Relaxed surfaces of BaSr2Mg2CuLiP4 (P3)

Miller indices refer to the conventional cell with roughly a = 7.4 Å, c = 16.0 Å. A slab's termination, or an adsorbate's site, needn't be the most stable one. Unless it was free, the lattice is the bulk crystal's, which may come from another functional.

A (11-23) slab (12 Ba, 12 Cu, 12 Li, 24 Mg, 48 P and 24 Sr atoms), relaxed in r2SCAN with the first 60 atoms held:
132
Lattice="12.8783 0 0 -6.4391 19.4208 0 0 0 27.0448" pbc="T T F"
P -2.175 9.739 11.172
P 6.467 9.738 11.171
P 2.147 9.766 11.212
Sr 0 7.295 11.392
Ba 4.293 7.296 11.391
Sr 8.586 7.275 11.405
P 2.118 4.926 11.512
P 6.473 4.931 11.52
P 10.726 4.96 11.56
Li -4.294 15.36 11.785
Li -0.003 15.364 11.789
Li 4.296 15.363 11.788
Sr -2.146 12.907 11.996
Sr 2.146 12.912 11.993
Ba 6.439 12.907 11.996
Cu 8.585 10.429 12.166
Cu 0.039 10.467 12.22
Cu 4.255 10.468 12.221
P 8.591 1.417 12.442
P -0.034 1.446 12.484
P 4.322 1.452 12.491
Ba -4.293 18.512 12.606
Sr 0 18.527 12.595
Sr 4.293 18.516 12.602
P -2.147 16.05 12.778
P 2.176 16.078 12.819
P 6.411 16.079 12.82
Mg 2.137 2.772 13.032
Mg 6.457 2.78 13.044
Mg 10.723 2.79 13.058
Mg 2.153 5.722 13.987
Mg 6.42 5.734 14.004
Mg 10.744 5.741 14.014
P 0.028 11.873 14.214
P 4.264 11.874 14.215
P 8.586 11.901 14.255
Ba -2.146 9.431 14.434
Sr 2.146 9.41 14.449
Sr 6.439 9.43 14.435
P 0.034 7.066 14.563
P 4.287 7.095 14.604
P 8.557 7.061 14.555
Li -2.143 17.498 14.832
Li 2.146 17.495 14.828
Li 6.436 17.498 14.833
Sr -4.293 15.047 15.036
Ba 0 15.042 15.04
Sr 4.293 15.042 15.039
Cu 2.146 12.564 15.21
Cu -2.184 12.603 15.264
Cu 6.478 12.602 15.264
P 2.152 3.552 15.486
P 6.405 3.581 15.527
P 10.761 3.587 15.535
Sr 0 1.242 15.638
Sr 4.293 1.23 15.646
Ba 8.586 1.226 15.649
P 4.292 18.184 15.822
P -4.263 18.213 15.862
P -0.028 18.214 15.863
Ba 10.725 5.28 8.114
Mg 2.161 1.524 8.176
Mg 6.414 1.536 8.225
Mg 10.747 1.53 8.227
P 4.302 7.611 8.288
P 0.026 2.782 8.444
P 8.569 2.765 8.427
Sr 2.158 5.244 8.373
Sr 6.428 5.28 8.365
P 0.029 7.504 8.424
P 8.56 7.603 8.398
P 4.287 2.825 8.457
Li 6.449 13.502 8.612
Li 2.105 13.421 8.72
Li -2.137 13.524 8.669
Ba -0.004 10.547 8.964
Cu 2.167 8.235 9.093
Cu 6.437 8.283 9.117
Sr 8.578 10.527 9.139
Cu -2.161 8.255 9.191
Sr 4.303 10.519 9.161
Ba 2.147 16.475 9.358
P -4.284 18.691 9.369
P 4.334 18.708 9.448
P -0.042 18.71 9.452
P 4.285 13.781 9.594
P -4.277 13.894 9.606
Sr -2.157 16.504 9.578
Sr 6.462 16.522 9.56
P -0.03 13.87 9.707
Mg 8.58 0.604 10.043
Mg 0.026 0.631 10.054
Mg 4.277 0.631 10.064
Mg -0.035 3.628 10.931
Mg 8.611 3.606 10.915
Mg 4.302 3.618 10.951
Mg 0.038 4.868 16.136
Mg 4.263 4.886 16.148
Mg 8.577 4.881 16.108
Mg 8.605 7.85 16.984
Mg -0.03 7.851 16.997
Mg 4.303 7.875 17.004
P 6.452 14.019 17.231
P -2.161 13.977 17.315
P 2.154 14.068 17.318
Sr 8.601 11.345 17.49
Sr -0.016 11.35 17.46
P 2.105 9.196 17.589
P 6.483 9.197 17.585
P -2.154 9.216 17.673
Ba 4.291 11.383 17.716
Li 2.145 0.368 17.921
Cu -4.297 14.336 17.887
Cu -0.007 14.352 17.947
Cu 4.312 14.429 17.887
Sr -2.147 17.482 17.946
Sr 2.141 17.454 17.944
Li 10.721 0.32 18.005
Li 6.453 0.295 18.059
Ba 6.448 17.411 18.149
P -0.027 1.081 18.642
P -0.026 5.74 18.615
P 8.593 5.701 18.597
P 4.311 5.759 18.629
P 4.311 1.001 18.681
Sr 10.717 3.283 18.747
P 8.593 1.012 18.773
Sr 6.455 3.262 18.753
Mg 2.132 6.981 18.833
Mg 6.467 6.978 18.84
Mg -2.161 6.988 18.892
Ba 2.152 3.262 19.072

A (11-22) slab (12 Ba, 12 Cu, 12 Li, 24 Mg, 48 P and 24 Sr atoms), relaxed in r2SCAN with the first 51 atoms held:
132
Lattice="12.8783 0 0 0 17.5517 0 0 0 29.0533" pbc="T T F"
P 2.176 11.75 12.41
P 10.731 11.729 12.366
P 6.411 11.75 12.412
P 0.034 2.572 12.566
P 4.287 2.593 12.611
P 8.557 2.568 12.557
Sr 0 14.201 12.614
Sr 4.293 14.189 12.62
Ba 8.586 14.183 12.623
Sr 6.439 4.922 12.85
Ba 10.732 4.923 12.849
Sr 2.146 4.9 12.86
P 2.152 16.503 12.865
P 6.405 16.525 12.911
P 10.761 16.528 12.919
P 0.028 7.366 13.056
P 4.264 7.367 13.057
P 8.586 7.387 13.101
Mg 0.018 0.189 13.695
Mg 4.284 0.196 13.709
Mg 8.576 0.183 13.681
Cu 2.146 7.875 14.156
Cu 6.478 7.903 14.216
Cu 10.694 7.903 14.216
Ba 0 10.344 14.418
Sr 4.293 10.345 14.418
Sr 8.586 10.349 14.416
Li 2.146 12.797 14.635
Li 6.436 12.799 14.641
Li 10.735 12.799 14.639
Mg 8.592 2.923 15.133
Mg 4.305 2.937 15.162
Mg 12.859 2.932 15.152
P 4.292 13.304 15.733
P 8.615 13.324 15.778
P 12.85 13.325 15.779
P 2.118 4.143 15.925
P 6.473 4.147 15.934
P 10.726 4.168 15.978
Ba 2.146 15.758 15.99
Sr 6.439 15.776 15.982
Sr 10.732 15.764 15.988
P 8.591 0.526 16.233
Sr 0 6.496 16.217
Ba 4.293 6.498 16.217
Sr 8.586 6.475 16.227
P 12.844 0.548 16.279
P 4.322 0.551 16.287
P 6.467 8.941 16.423
P 10.703 8.942 16.425
P 2.147 8.962 16.468
Li 6.469 9.746 7.746
Li 10.726 9.625 7.826
Li 2.135 9.479 7.865
Mg 8.601 17.374 8.71
Mg 4.302 17.364 8.766
Mg 12.85 17.367 8.764
P 4.299 10.316 8.873
P 8.606 10.392 8.902
Ba 2.137 12.669 8.86
P 12.861 10.236 8.973
P 2.124 1.025 9.163
P 6.461 1.037 9.179
P 10.728 1.083 9.196
Sr 10.721 12.618 9.187
Sr 6.457 12.661 9.176
Ba 4.289 3.52 9.279
Sr 8.588 3.44 9.538
Sr 12.867 3.46 9.544
P 8.594 14.971 9.477
P 4.323 14.966 9.561
P 12.836 14.962 9.563
P 10.741 5.806 9.927
P 6.469 5.665 10.025
P 2.123 5.794 10.024
Mg 2.137 16.077 10.333
Mg 6.464 16.114 10.344
Mg 10.712 16.107 10.358
Cu 0.003 6.338 10.839
Cu 8.604 6.29 10.836
Ba 6.433 8.762 10.781
Sr 10.748 8.79 10.836
Cu 4.274 6.288 10.903
Sr 2.15 8.803 10.878
Li 8.578 11.237 11.212
Li 0.037 11.276 11.191
Li 4.268 11.294 11.171
Mg 2.173 1.367 11.728
Mg 6.403 1.385 11.747
Mg 10.74 1.37 11.763
Mg 2.141 1.783 17.049
Mg 6.469 1.783 17.06
Mg 10.71 1.795 17.077
Cu 4.262 9.444 17.543
Cu 8.617 9.405 17.521
Cu 12.867 9.441 17.55
Sr 2.136 11.944 17.622
Ba 6.442 11.922 17.648
Sr 10.725 11.933 17.625
Li 4.286 14.439 17.989
Li 8.596 14.44 17.992
Li 12.868 14.368 18.052
Mg 2.171 4.546 18.442
Mg 6.411 4.553 18.461
Mg 10.743 4.573 18.47
P 0.049 5.73 19.306
P 8.548 5.728 19.315
P 10.74 14.849 19.293
P 6.405 14.928 19.253
Sr 0.01 17.417 19.312
Sr 4.299 17.409 19.341
P 4.288 5.735 19.401
P 2.167 14.881 19.357
Sr 2.166 7.91 19.516
Sr 6.431 7.958 19.505
Ba 8.589 17.357 19.506
P 2.155 2.094 19.682
P 6.411 2.141 19.698
P 10.76 2.155 19.716
P 8.576 10.478 19.728
P -0.001 10.559 19.696
Ba 10.731 7.914 19.779
P 4.282 10.458 19.753
Mg 0.035 3.368 20.142
Mg 8.573 3.372 20.141
Mg 4.278 3.368 20.196
Cu 2.142 10.803 20.37
Cu 10.719 10.909 20.425
Cu 6.431 10.875 20.542
Sr 8.506 13.316 20.937
Sr 4.385 13.366 20.9
Ba 12.849 13.44 21.144

A (11-21) slab (9 Ba, 9 Cu, 9 Li, 18 Mg, 36 P and 18 Sr atoms), relaxed in r2SCAN with the first 39 atoms held:
99
Lattice="12.8783 0 0 -6.4391 16.3279 0 0 0 28.796" pbc="T T F"
P 0.028 6.794 12.475
P 4.264 6.794 12.476
P 8.586 6.805 12.523
P -2.147 11.205 12.699
P 2.176 11.216 12.747
P 6.411 11.216 12.748
Ba -4.293 13.554 13.457
Sr 0 13.572 13.452
Sr 4.293 13.559 13.455
Mg -0.019 2.022 13.611
Mg 4.305 2.025 13.622
Mg 8.592 2.018 13.591
Cu -2.184 7.079 13.721
Cu 2.146 7.064 13.656
Cu 6.478 7.079 13.72
P -2.117 15.787 14.231
P 2.152 15.773 14.173
P 6.405 15.785 14.222
Ba 0 9.427 14.422
Sr 4.293 9.427 14.422
Sr 8.586 9.432 14.42
P 2.118 3.048 14.617
P 6.473 3.05 14.626
P 10.726 3.061 14.674
Li -2.143 11.783 15.144
Li 2.146 11.782 15.14
Li 6.436 11.783 15.146
Mg 2.137 0.482 15.225
Mg 6.457 0.486 15.239
Mg 10.723 0.489 15.255
Sr 0 5.29 15.389
Ba 4.293 5.292 15.388
Sr 8.586 5.268 15.394
P -2.175 7.64 16.096
P 6.467 7.64 16.095
P 2.147 7.651 16.143
P 4.292 12.051 16.319
P -4.263 12.062 16.367
P -0.028 12.063 16.368
Li -2.162 10.177 7.848
Li 6.538 10.227 7.803
Li 3.419 8.332 7.954
P 2.214 6.289 8.839
P 4.404 10.424 8.992
P 8.603 10.468 9.078
P -0.174 10.574 9.157
Ba 2.112 12.739 9.16
Sr 6.456 12.713 9.794
Sr -2.202 12.753 9.761
Mg 2.152 1.056 10.235
Mg 6.427 1.028 10.303
Mg 10.721 1.026 10.301
Cu 0.648 6.484 10.366
Cu 3.714 6.529 10.375
P -4.301 14.904 10.542
Sr 2.027 9.076 10.558
P 4.307 14.849 10.583
P -0.031 14.854 10.597
Ba 6.449 8.579 10.655
Sr -2.081 8.808 10.748
P 0 2.119 11.01
P 4.304 2.143 11.034
P 8.558 2.159 10.98
Li 4.286 11.06 11.447
Li -4.31 10.97 11.496
Li 0.002 11.22 11.477
Sr 2.167 4.274 11.632
Ba 10.739 4.479 11.604
Mg 2.136 15.773 11.596
Mg -2.156 15.852 11.635
Mg 6.44 15.851 11.617
Sr 6.396 4.381 11.79
Cu 8.586 7.816 16.913
Sr -2.158 14.437 17.027
Sr 6.442 14.466 17.007
Mg 2.142 2.914 17.167
Mg 6.409 2.934 17.203
Mg 10.712 2.978 17.217
Cu 4.237 7.9 17.249
Ba 2.141 14.388 17.177
Cu 0.053 7.875 17.258
P 2.13 0.275 17.857
P 6.414 0.33 17.879
P 10.731 0.352 17.899
Sr -1.945 10.267 17.927
Sr 2.144 10.261 17.885
Ba 6.336 10.322 18.125
P 0.008 3.921 18.247
P 4.263 3.862 18.317
P 8.529 3.982 18.295
Mg 0.004 1.422 18.571
Mg 4.264 1.383 18.605
Mg 8.561 1.461 18.596
Sr 2.15 6.003 18.918
Sr 6.233 6.045 18.921
Ba -2.043 6.094 19.167
P 4.267 8.34 19.524
P 0.023 8.492 19.493
Cu 2.145 8.576 20.194

A (0001) slab (3 Ba, 3 Cu, 3 Li, 6 Mg, 12 P and 6 Sr atoms), relaxed in r2SCAN with the first 15 atoms held:
33
Lattice="7.4353 0 0 -3.7176 6.4391 0 0 0 29.8319" pbc="T T F"
Cu 2.5 0.039 12.799
P 4.94 0.028 12.805
P 1.272 2.147 12.805
Cu 6.152 2.146 12.799
Cu 2.501 4.255 12.799
P 4.941 4.264 12.805
Ba 0 0 14.925
Sr 3.718 2.146 14.931
Sr 0 4.293 14.926
P -1.223 2.176 17.049
P 2.445 4.292 17.049
P -1.222 6.411 17.049
Li 1.236 2.146 17.055
Li -2.477 4.296 17.055
Li 1.242 6.436 17.055
Mg 1.235 2.153 8.028
Mg -2.47 4.294 8.028
Mg 1.236 6.432 8.028
P 2.461 0.027 8.611
P 6.182 2.118 8.611
P 2.51 4.294 8.611
Sr 0 0 10.684
Sr 3.718 2.146 10.661
Ba 0 4.293 10.676
Sr 0 0 19.177
Ba 3.718 2.146 19.167
Sr 0 4.293 19.161
P 1.207 2.144 21.22
P -2.464 4.322 21.22
P 1.257 6.412 21.22
Mg 2.484 0.006 21.8
Mg 6.188 2.148 21.8
Mg 2.481 4.285 21.8
